Relaxed crystal structures

CdHfN2 (R-3m), relaxed in r2SCAN+rVV10:
{"group": "R-3m", "cell": {"a": 3.278, "c": 16.196}, "sites": [["Cd", "3a", 0, 0, 0], ["Hf", "3b", 0, 0, 0.5], ["N", "6c", 0, 0, 0.2372]]}

Cd4GeSi3SbAs7 (P1), relaxed in r2SCAN+rVV10:
{"group": "P1", "cell": {"a": 5.984, "b": 5.952, "c": 11.09, "alpha": 89.93, "beta": 90.52, "gamma": 90.04}, "sites": [["Cd", "1a", 0.739, 0.987, 0.869], ["Cd", "1a", 0.2576, 0.9877, 0.1424], ["Cd", "1a", 0.2436, 0.5093, 0.3833], ["Cd", "1a", 0.7517, 0.5095, 0.6232], ["Ge", "1a", 0.259, 0.5085, 0.874], ["Si", "1a", 0.7356, 0.5114, 0.1392], ["Si", "1a", 0.7461, 0.0111, 0.3825], ["Si", "1a", 0.2491, 0.0107, 0.6253], ["Sb", "1a", 0.992, 0.2761, 0.009], ["As", "1a", 0.4968, 0.8005, 0.5035], ["As", "1a", 0.5028, 0.7234, 0.0089], ["As", "1a", 0.9982, 0.218, 0.5036], ["As", "1a", 0.4702, 0.2534, 0.745], ["As", "1a", 0.5304, 0.2593, 0.262], ["As", "1a", 0.9495, 0.7569, 0.2619], ["As", "1a", 0.041, 0.7606, 0.7454]]}

Cd2Si2SbAs3 (C2), relaxed in r2SCAN:
{"group": "I2", "cell": {"a": 6.065, "b": 5.994, "c": 11.204, "beta": 91.15}, "sites": [["Cd", "4c", 0.7384, 0.987, 0.8692], ["Si", "4c", 0.2611, 0.5118, 0.8704], ["Sb", "2a", 0, 0.2847, 0], ["As", "2b", 0.5, 0.7165, 0], ["As", "4c", 0.4587, 0.2548, 0.75]]}

Cd2Si2SbAs3 (P2221), relaxed in r2SCAN+rVV10:
{"group": "P222_1", "cell": {"a": 11.993, "b": 6.001, "c": 11.174}, "sites": [["Cd", "4e", 0.8682, 0.2548, 0.1326], ["Cd", "4e", 0.3681, 0.2261, 0.1174], ["Si", "4e", 0.1271, 0.7327, 0.131], ["Si", "4e", 0.6295, 0.7515, 0.1188], ["Sb", "2a", 0.0162, 0, 0], ["Sb", "2d", 0.5, 0.5186, 0.25], ["As", "2a", 0.5249, 0, 0], ["As", "2b", 0.2327, 0.5, 0], ["As", "2b", 0.7344, 0.5, 0], ["As", "2c", 0, 0.5282, 0.25], ["As", "4e", 0.2492, 0.9495, 0.2507]]}

Cd2Si2SbAs3 (Pc), relaxed in r2SCAN+rVV10:
{"group": "Pn", "cell": {"a": 8.433, "b": 6.966, "c": 6.848, "beta": 90.92}, "sites": [["Cd", "2a", 0.124, 0.8212, 0.006], ["Cd", "2a", 0.8923, 0.6494, 0.5089], ["Si", "2a", 0.6283, 0.8253, 0.9787], ["Si", "2a", 0.3652, 0.6743, 0.5034], ["Sb", "2a", 0.6151, 0.8091, 0.3538], ["As", "2a", 0.1411, 0.8456, 0.39], ["As", "2a", 0.3926, 0.6943, 0.8496], ["As", "2a", 0.8569, 0.6471, 0.8914]]}
